Relaxed point defects in SbSc3Se6 (C2/m)

Each is one defect in a periodic cell, named by the atoms that it adds and removes. Nearby atoms may have rearranged, and its site needn't be the most stable one. Unless it was free, the lattice is the bulk crystal's, which may come from another functional.

One Sb vacancy (Sb5Sc18Se36), relaxed in r2SCAN+rVV10:
59
Lattice="0 11.5793 0 10.0313 -5.7897 -0.0326 4.4994 -11.5793 -13.1377" pbc="T T T"
Sb 7.833 -11.58 -13.125
Se 12.291 -11.58 -11.465
Se 8.935 -9.657 -11.392
Se 5.603 -7.728 -11.386
Se 12.265 -7.698 -11.414
Se 8.982 -5.79 -11.446
Se 5.604 -3.852 -11.387
Se 12.266 -3.882 -11.414
Se 8.934 -1.923 -11.394
Se 5.589 0 -11.434
Sc 13.424 -13.435 -9.986
Sc 13.426 -9.725 -9.986
Sc 6.684 -5.79 -9.963
Sc 10.156 -11.581 -9.933
Sc 6.672 -9.63 -9.895
Sc 10.062 -7.683 -9.865
Sc 13.383 -5.79 -9.867
Sc 10.063 -3.895 -9.866
Sc 6.67 -1.948 -9.896
Se 11.213 -9.656 -8.36
Se 7.837 -7.671 -8.353
Se 7.836 -3.906 -8.354
Se 11.213 -1.925 -8.36
Se 4.464 -5.791 -8.32
Se 11.161 -5.789 -8.321
Se 4.485 -1.919 -8.323
Se 7.805 0 -8.328
Se 4.486 1.918 -8.322
Sb 2.251 -5.788 -6.571
Sb 5.658 0 -6.646
Sb 8.873 -5.786 -6.529
Se 10.048 -7.705 -4.852
Se 3.371 0 -4.851
Se 10.07 0 -4.856
Se 6.728 -5.787 -4.844
Se 3.322 -3.866 -4.813
Se 10.046 -3.87 -4.849
Se 6.695 -1.883 -4.82
Se 6.695 1.884 -4.822
Se 3.321 3.867 -4.811
Sc 7.861 -3.839 -3.276
Sc 4.47 -1.893 -3.308
Sc 1.149 0.002 -3.305
Sc 4.471 1.895 -3.308
Sc 7.861 3.841 -3.28
Sc 7.85 0.001 -3.213
Sc 1.108 3.936 -3.187
Sc 4.376 5.79 -3.238
Sc 1.106 7.648 -3.192
Se 5.598 -3.866 -1.779
Se 2.266 -1.907 -1.76
Se 8.93 -1.935 -1.786
Se 2.267 1.909 -1.759
Se 8.931 1.94 -1.79
Se 5.598 3.868 -1.781
Se 8.943 -5.789 -1.739
Se 5.552 0.001 -1.728
Se 2.241 5.793 -1.71
Sb 6.702 5.789 -0.048
